Relaxed structures from a DFT study of a regular N atom near the interface of nitrided SiO2 on the polar faces of 4H-SiC

They can include metastable forms and reference structures, such as a clean host or a free molecule. Learned potentials proposed many of the starting structures, and made any amorphous part.

A reaction's end (C83H4N13O62Si122, charge +1), relaxed in HSE06:
284
Lattice="11.0972 0 0 -0.4268 11.089 0 -0.4669 -0.38 26.8402" pbc="T T T"
C 7.992 0.698 0.563
C 2.032 2.058 0.731
C 3.29 7.289 0.707
C 0.208 7.942 0.697
C 10.132 2.937 0.82
C 6.339 6.515 0.767
N 5.008 1.374 0.949
C 1.216 5.056 0.886
N 8.375 8.784 0.912
N 5.407 9.563 0.893
N 10.546 10.967 0.92
N 7.097 3.605 0.995
N 4.195 4.281 0.997
N 9.249 5.821 1.032
N 2.452 10.246 0.964
Si 9.733 1.131 1.327
Si 5.028 7.852 1.305
Si 1.994 8.547 1.349
Si 10.048 9.284 1.313
Si 7.105 10.004 1.275
Si 1.579 0.321 1.377
Si 6.683 1.9 1.369
Si 3.762 2.586 1.383
Si 0.767 3.329 1.443
Si 2.948 5.514 1.443
Si 8.048 7.074 1.422
Si 4.141 10.755 1.384
Si 8.777 4.133 1.451
Si 5.844 4.775 1.454
Si -0.16 6.246 1.485
C 9.684 1.13 3.23
C 4.993 7.771 3.217
C 1.992 8.494 3.244
C 10.126 9.235 3.225
C 7.129 10.026 3.202
C 1.579 0.376 3.266
C 6.711 1.853 3.259
C 3.713 2.588 3.277
C 0.747 3.33 3.309
C 8.831 4.085 3.317
C 5.856 4.826 3.319
C 2.883 5.562 3.31
C -0.12 6.285 3.335
C 7.978 7.054 3.295
C 4.142 10.73 3.269
Si 6.276 0.137 3.889
Si 3.287 0.866 3.902
Si 0.3 1.601 3.895
Si 8.407 2.349 3.9
Si 5.427 3.086 3.908
Si 2.454 3.826 3.923
Si 10.547 4.558 3.932
Si 7.557 5.326 3.932
Si 4.583 6.06 3.916
Si 1.591 6.784 3.918
Si 9.689 7.535 3.915
Si 6.698 8.296 3.871
Si 3.709 9.002 3.874
Si 0.722 9.735 3.882
Si 8.838 10.483 3.855
C 6.274 0.134 5.791
C 3.288 0.87 5.797
C 0.298 1.603 5.787
C 8.411 2.347 5.793
C 5.431 3.09 5.798
C 2.446 3.831 5.807
C 10.547 4.565 5.812
C 7.556 5.322 5.813
C 4.579 6.06 5.803
C 1.586 6.787 5.808
C 9.686 7.534 5.802
C 6.693 8.28 5.78
C 3.709 9 5.782
C 0.725 9.732 5.781
C 8.835 10.476 5.762
Si 1.579 0.366 6.397
Si 9.688 1.106 6.393
Si 6.705 1.856 6.416
Si 3.726 2.597 6.41
Si 0.734 3.332 6.408
Si 8.831 4.081 6.406
Si 5.85 4.821 6.421
Si 2.874 5.56 6.415
Si -0.13 6.301 6.41
Si 7.977 7.048 6.418
Si 4.993 7.781 6.418
Si 2.005 8.51 6.422
Si 10.115 9.255 6.411
Si 7.127 9.995 6.406
Si 4.139 10.725 6.412
C 1.58 0.36 8.281
C 9.686 1.101 8.275
C 6.703 1.859 8.31
C 3.73 2.6 8.293
C 0.732 3.335 8.294
C 8.823 4.087 8.282
C 5.845 4.819 8.314
C 2.876 5.56 8.297
C -0.136 6.307 8.29
C 7.978 7.043 8.315
C 4.99 7.775 8.313
C 2.002 8.508 8.324
C 10.116 9.258 8.309
C 7.124 9.992 8.305
C 4.136 10.723 8.313
Si -0.121 -0.108 8.928
Si 7.984 0.626 8.927
Si 4.994 1.362 8.929
Si 2.029 2.075 8.877
Si 10.088 2.835 8.859
Si 7.128 3.591 8.928
Si 4.141 4.325 8.94
Si 1.161 5.095 8.884
Si 9.265 5.803 8.927
Si 6.269 6.545 8.938
Si 0.288 8.02 8.946
Si 8.409 8.77 8.935
Si 5.418 9.492 8.94
Si 2.426 10.232 8.947
Si 3.285 7.277 8.951
C 2.036 2.063 10.741
C 10.077 2.834 10.711
C 1.162 5.107 10.75
C -0.117 -0.098 10.838
C 7.984 0.63 10.831
C 4.987 1.362 10.831
C 7.133 3.596 10.831
C 9.268 5.8 10.833
C 6.272 6.544 10.839
C 8.409 8.778 10.833
C 5.41 9.48 10.846
C 4.143 4.325 10.857
C 3.276 7.268 10.862
C 0.274 8.016 10.859
C 2.417 10.226 10.863
Si 0.724 3.334 11.129
Si 9.704 1.144 11.428
Si 6.696 1.869 11.418
Si 3.692 2.593 11.432
Si 8.862 4.064 11.428
Si 7.988 7.047 11.429
Si 7.115 9.996 11.446
Si 4.134 10.72 11.447
Si 1.581 0.39 11.488
Si 5.862 4.824 11.461
Si 2.841 5.541 11.48
Si -0.125 6.276 11.481
Si 4.981 7.749 11.485
Si 1.979 8.492 11.479
Si 10.112 9.28 11.469
C 0.719 3.325 12.855
C 9.719 1.173 13.336
C 6.68 1.878 13.306
C 7.994 7.059 13.298
C 7.104 10.009 13.339
C 4.131 10.705 13.346
C 3.672 2.599 13.357
C 8.898 4.051 13.354
C 5.901 4.83 13.4
C 2.822 5.5 13.43
C -0.133 6.25 13.44
C 4.965 7.718 13.414
C 1.961 8.48 13.367
C 10.104 9.314 13.382
C 1.579 0.413 13.481
Si 6.247 0.151 13.927
Si 0.352 1.838 13.883
Si 8.405 2.362 13.916
Si 5.41 3.115 13.879
Si 2.188 3.743 13.856
Si -0.38 4.385 13.888
Si 7.671 5.337 13.922
Si 3.674 8.973 13.922
Si 8.798 10.556 13.94
Si 3.317 0.864 13.978
Si 4.545 5.969 14.048
Si 9.675 7.585 13.951
Si 6.697 8.262 13.966
Si 1.558 6.733 14.082
Si 0.71 9.737 14.061
C 0.731 3.296 15.173
H 6.708 8.261 15.447
O 7.952 5.458 15.541
O 3.483 8.944 15.546
O 3.607 0.937 15.624
O 8.326 2.214 15.56
H 4.094 3.139 15.628
O 8.541 10.76 15.576
N 6.294 0.413 15.685
N 5.12 3.103 15.738
O 4.551 5.689 15.714
N 9.505 7.783 15.663
N 0.736 9.427 15.805
N 1.635 6.795 15.861
Si 7.922 0.764 16.197
Si 5.017 1.332 16.326
H 0.717 3.271 16.261
Si 2.126 8.44 16.284
Si 8.998 6.328 16.425
O 10.364 5.45 16.691
Si -0.616 8.781 16.692
Si 5.003 4.609 16.829
Si 0.611 6.264 17.182
O 6.17 5.195 17.743
O 0.03 7.69 17.715
O 7.887 0.887 17.769
O 8.246 6.787 17.751
O 2.586 8.438 17.809
O 9.79 9.71 17.817
O 4.89 1.519 17.916
O 3.939 3.954 17.88
O 1.162 5.666 18.606
Si 6.924 6.391 18.562
O 5.977 7.689 18.704
O 0.278 0.674 18.825
Si 3.994 2.588 18.793
O 2.511 1.998 18.953
Si 10.022 10.483 19.214
Si 7.624 0.387 19.279
Si 2.464 8.867 19.347
O 6.022 10.353 19.308
O 2.072 10.436 19.353
Si 1.716 0.748 19.57
Si 5.534 8.856 19.748
O 9 -0.259 19.759
O 7.47 5.833 19.955
Si 0.694 6.383 20.034
O 3.945 8.787 19.969
O 7.424 1.732 20.138
O 10.157 6.211 20.128
O 1.431 7.848 20.076
O 4.631 2.782 20.239
O -0.367 9.84 20.558
Si 8.832 5.511 20.776
O 8.934 3.883 20.852
O 6.216 8.478 21.148
O 1.427 0.881 21.165
Si 7.926 2.707 21.344
O 1.207 5.677 21.399
Si 5.141 2.611 21.77
Si 0.215 10.698 21.835
O 6.554 3.391 21.889
O 5.46 1.078 22.184
O 8.591 6.103 22.243
O 7.626 10.42 22.157
O 8.644 1.837 22.503
Si 6.627 9.212 22.512
O 10.532 0.075 22.77
O 3.997 3.121 22.764
O 1.267 9.934 22.797
Si 8.975 0.334 23.011
Si 1.301 5.783 23.008
O 5.347 9.819 23.274
O 7.363 8.15 23.428
O 1.848 4.368 23.527
Si 7.745 6.599 23.508
O 2.345 6.921 23.462
Si 5.298 0.238 23.561
O 6.41 5.706 23.69
O -0.086 6.111 23.755
O 3.736 0.217 23.876
Si 3.192 3.666 24.046
Si 2.041 10.366 24.163
O 8.619 0.012 24.571
O 4.59 7.321 24.684
O 6.147 0.87 24.804
O 4.203 4.687 24.781
Si 5.298 5.87 24.84
O 8.651 6.541 24.821
Si 2.996 7.529 24.801
O 2.564 9.06 24.927
O 1.519 0.145 25.13
O 2.651 2.545 25.076
Si 10.135 6.047 25.115
O -0.044 2.169 25.231
O 8.284 2.359 25.367
Si 7.611 0.863 25.531
O 9.98 4.47 25.488
Si 1.432 1.661 25.695
Si 9.742 2.911 25.844
O 2.551 6.72 26.142
O -0.286 7.136 26.146
O 6.109 5.879 26.228
H 0.789 4.681 26.637
